Relaxed structures: Cu(001) on SnO2(100) (rutile structure)

The metal film is strained to fit the substrate, and the learned potential PET-MAD placed it. DFT then relaxed the substrate's upper half and the film's two nearest planes, with the rest of the film rigid.

The substrate's slab alone (40 O and 20 Sn atoms), relaxed in r2SCAN+rVV10:
60
Lattice="-4.746 -6.3949 0 9.4919 -3.1974 0 0 0 27.4764" pbc="T T F"
O 0.671 -7.993 5.5
O 5.417 -7.993 5.5
O 0.672 -4.796 5.5
O 5.417 -4.796 5.5
O 0.671 -1.598 5.5
Sn -4.683 -6.394 6.531
Sn 0.063 -6.394 6.531
Sn 4.809 -6.394 6.531
Sn 0.063 -3.197 6.531
Sn 4.809 -3.197 6.531
O 3.701 -7.993 7.392
O -1.045 -4.796 7.392
O 3.701 -4.796 7.392
O -1.045 -1.599 7.392
O 3.701 -1.599 7.392
O -3.343 -6.395 8.046
O 1.403 -6.395 8.046
O 6.149 -6.395 8.046
O 1.403 -3.197 8.046
O 6.149 -3.197 8.046
Sn 2.372 -7.994 8.936
Sn -2.374 -4.796 8.936
Sn 2.372 -4.796 8.936
Sn 7.118 -4.796 8.936
Sn 2.372 -1.599 8.936
O -1.451 -6.395 9.857
O 3.295 -6.395 9.857
O -1.451 -3.197 9.857
O 3.295 -3.197 9.857
O 8.041 -3.197 9.857
O 0.922 -7.994 10.387
O 5.668 -7.994 10.387
O 0.922 -4.796 10.387
O 5.668 -4.796 10.387
O 0.922 -1.599 10.387
Sn -0.001 -6.395 11.308
Sn 4.745 -6.395 11.308
Sn -0.001 -3.197 11.308
Sn 4.745 -3.197 11.308
Sn -0.001 0 11.308
O 3.776 -7.994 12.197
O -0.97 -4.796 12.197
O 3.776 -4.796 12.197
O -0.97 -1.599 12.197
O 3.776 -1.599 12.197
O -3.418 -6.395 12.85
O 1.328 -6.395 12.85
O 6.074 -6.395 12.85
O 1.328 -3.197 12.85
O 6.074 -3.197 12.85
Sn 2.436 -7.994 13.711
Sn -2.31 -4.796 13.711
Sn 2.436 -4.796 13.711
Sn 7.182 -4.796 13.711
Sn 2.436 -1.599 13.711
O -1.703 -6.395 14.743
O 3.043 -6.395 14.743
O -1.703 -3.198 14.743
O 3.043 -3.198 14.743
O 7.789 -3.198 14.743

The strained film alone (48 Cu atoms), relaxed in r2SCAN+rVV10:
48
Lattice="-4.746 -6.3949 0 9.4919 -3.1974 0 0 0 27.4764" pbc="T T F"
Cu 4.065 -9.226 16.989
Cu 1.692 -8.426 16.989
Cu -0.681 -7.627 16.989
Cu -3.054 -6.827 16.989
Cu 4.856 -6.828 16.989
Cu 2.483 -6.028 16.989
Cu 0.11 -5.229 16.989
Cu -2.263 -4.429 16.989
Cu 5.647 -4.429 16.989
Cu 3.274 -3.63 16.989
Cu 0.901 -2.831 16.989
Cu -1.472 -2.031 16.989
Cu 3.273 -7.626 18.732
Cu 0.9 -6.826 18.732
Cu -1.473 -6.027 18.732
Cu 6.437 -6.027 18.732
Cu -3.845 -5.228 18.732
Cu 4.064 -5.228 18.732
Cu 1.691 -4.428 18.732
Cu -0.682 -3.629 18.732
Cu 7.228 -3.629 18.732
Cu 4.855 -2.83 18.732
Cu 2.482 -2.03 18.732
Cu 0.109 -1.231 18.732
Cu 4.064 -9.223 20.552
Cu 1.691 -8.424 20.552
Cu -0.682 -7.624 20.552
Cu -3.055 -6.825 20.552
Cu 4.855 -6.825 20.552
Cu 2.482 -6.025 20.552
Cu 0.109 -5.226 20.552
Cu -2.264 -4.427 20.552
Cu 5.646 -4.427 20.552
Cu 3.273 -3.627 20.552
Cu 0.9 -2.828 20.552
Cu -1.473 -2.029 20.552
Cu 3.273 -7.624 22.332
Cu 0.9 -6.825 22.332
Cu -1.473 -6.025 22.332
Cu 6.437 -6.025 22.332
Cu -3.846 -5.226 22.332
Cu 4.064 -5.226 22.332
Cu 1.691 -4.427 22.332
Cu -0.682 -3.627 22.332
Cu 7.228 -3.627 22.332
Cu 4.855 -2.828 22.332
Cu 2.482 -2.029 22.332
Cu 0.109 -1.229 22.332
